Relaxed surfaces of AlGaP2 (I-42d)

Miller indices refer to the conventional cell with roughly a = 5.5 Å, c = 10.9 Å. A slab's termination, or an adsorbate's site, needn't be the most stable one. Unless it was free, the lattice is the bulk crystal's, which may come from another functional.

A (110) slab (6 Al, 6 Ga and 12 P atoms), relaxed in r2SCAN:
24
Lattice="6.6952 0 0 -2.2336 6.3116 0 0 0 23.6047" pbc="T T F"
P 3.309 2.389 6.786
P -1.161 5.557 6.785
Ga 3.103 0.17 7.398
Al 5.335 3.329 7.405
Al 2.313 3.099 8.808
Ga -2.158 6.257 8.821
P 0.08 2.312 8.926
P 2.308 5.467 8.919
P 3.404 2.327 10.799
P -1.058 5.481 10.804
Ga -1.05 3.109 10.875
Al 1.183 6.263 10.869
Ga 2.298 3.109 12.73
Al -2.165 6.263 12.736
P 0.057 2.327 12.805
P 2.29 5.481 12.8
P 3.428 2.312 14.679
P -1.04 5.467 14.686
Al -1.034 3.099 14.797
Ga 1.19 6.257 14.784
Ga 6.45 0.17 16.206
Al 1.988 3.329 16.199
P -0.039 2.389 16.818
P 2.187 5.557 16.819

A (102) slab (12 Al, 12 Ga and 24 P atoms), relaxed in r2SCAN:
48
Lattice="5.4655 0 0 0 15.4611 0 0 0 23.6063" pbc="T T F"
P 1.326 -0.001 6.791
P 1.308 3.856 6.784
P 1.31 7.73 6.778
P 1.326 11.603 6.786
Ga 2.437 1.934 7.407
Al 2.43 5.796 7.385
Al 2.433 9.659 7.393
Ga 2.439 13.53 7.417
Al 0.094 0.001 8.813
Ga 0.092 3.868 8.822
Ga 0.098 7.729 8.817
Al 0.101 11.593 8.806
P 4.194 1.935 8.929
P 4.19 5.799 8.915
P 4.197 9.661 8.915
P 4.2 13.527 8.931
P 1.434 0.001 10.801
P 1.436 3.866 10.809
P 1.439 7.731 10.804
P 1.436 11.596 10.797
Al 2.815 1.933 10.877
Al 2.817 5.798 10.869
Ga 2.815 9.665 10.866
Ga 2.812 13.529 10.875
Ga 0.079 0.001 12.731
Ga 0.082 3.865 12.74
Al 0.084 7.733 12.737
Al 0.082 11.598 12.73
P 4.169 1.934 12.809
P 4.172 5.8 12.802
P 4.168 9.664 12.798
P 4.167 13.53 12.805
P 1.468 0.003 14.676
P 1.464 3.87 14.691
P 1.457 7.732 14.691
P 1.462 11.595 14.677
Al 2.834 1.937 14.8
Ga 2.83 5.801 14.789
Ga 2.825 9.662 14.784
Al 2.827 13.529 14.793
Ga 5.172 0 16.19
Al 5.166 3.872 16.213
Al 5.163 7.734 16.221
Ga 5.169 11.596 16.199
P 4.059 1.927 16.82
P 4.043 5.8 16.828
P 4.041 9.674 16.822
P 4.059 13.531 16.815

A (211) slab (10 Al, 10 Ga and 20 P atoms), relaxed in r2SCAN with the first 16 atoms held:
40
Lattice="6.6952 0 0 0.0028 10.2259 0 0 0 25.5705" pbc="T T F"
Ga 0.003 8.765 10.548
P 4.467 9.494 10.847
Al 5.581 5.113 11.144
P 3.349 5.844 11.444
Al 4.464 1.461 11.741
P 2.232 2.193 12.038
Ga 3.35 8.035 12.337
P 1.12 8.765 12.633
Ga 2.234 4.383 12.933
P 0.003 5.112 13.233
Al 1.117 0.731 13.53
P 5.58 1.462 13.83
Al 0.003 7.305 14.126
P 4.466 8.037 14.423
Ga 5.581 3.653 14.722
P 3.351 4.383 15.019
P 4.299 0.769 7.08
Al 6.171 9.807 7.605
P 3.213 7.272 7.678
Ga 5.456 7.433 7.947
P 2.116 3.68 8.286
Ga 4.117 2.592 8.453
Al 3.325 9.432 8.628
P 1.157 0.05 9.12
Al 2.319 5.811 9.273
P 0.058 6.538 9.689
Ga 1.154 2.287 9.889
P 5.592 2.929 10.257
Ga 4.494 10.208 15.364
P 2.268 0.785 15.695
Al 3.375 6.516 15.996
P 1.08 7.35 16.309
Al 2.42 3.004 16.608
P 0.182 3.646 16.773
Ga 0.74 9.643 16.775
Ga 6.301 5.811 17.296
P 5.38 10.2 17.616
Al 5.325 2.304 17.795
P 4.206 5.853 18.197
P 3.627 3.684 18.562

A (103) slab (16 Al, 16 Ga and 32 P atoms), relaxed in r2SCAN:
64
Lattice="5.4655 0 0 0 19.7079 0 0 0 26.0694" pbc="T T F"
P 3.777 0.4 7.415
P 2.155 5.734 7.409
P 1.48 10.014 7.588
Ga 4.543 17.858 7.938
Ga 2.65 8.012 7.964
P 1.487 14.012 8.19
Al 4.784 2.243 8.335
Al 2.561 11.947 8.449
P 3.812 4.512 8.532
Al 2.782 15.959 8.787
Al 0.259 5.933 8.995
P 1.225 17.802 9.064
Ga 2.482 0.092 9.36
P 4.428 7.892 9.41
Ga 0.238 9.856 9.616
P 1.161 2.062 9.877
P 4.32 11.743 9.984
Ga 0.226 13.714 10.193
Ga 2.651 3.857 10.532
P 4.186 15.52 10.669
P 1.384 5.718 11.026
Al 5.448 17.467 11.043
Al 2.891 7.566 11.271
P 3.973 19.381 11.295
P 1.54 9.486 11.573
Al 5.354 1.519 11.829
Al 2.936 11.38 11.93
P 1.505 13.258 12.197
P 4.046 3.409 12.374
Ga 2.874 15.133 12.585
Ga 5.437 5.287 12.849
P 1.435 17.045 12.871
P 4.168 7.219 13.198
Ga 2.704 18.976 13.221
Ga 0.142 9.13 13.484
P 1.313 1.147 13.695
P 4.237 11.006 13.873
Al 0.204 12.884 14.14
Al 2.621 3.037 14.24
P 4.272 14.778 14.496
P 1.241 4.883 14.775
Al 0.158 16.698 14.798
Al 2.715 6.797 15.026
P 4.116 18.546 15.043
P 1.453 8.743 15.4
Ga 5.384 0.699 15.538
Ga 2.959 10.549 15.877
P 1.588 12.521 16.086
P 3.894 2.494 16.192
Ga 2.971 14.408 16.454
Ga 5.215 4.464 16.709
P 1.695 16.372 16.659
P 3.958 6.462 17.005
Al 2.992 18.331 17.074
Al 0.049 8.304 17.282
P 1.079 0.044 17.537
Al 5.293 12.317 17.62
Al 2.051 2.313 17.734
P 4.22 10.252 17.879
Ga 1.811 6.406 18.131
Ga 5.382 16.252 18.105
P 4.213 14.25 18.481
P 1.044 4.156 18.655
P 4.888 18.529 18.66
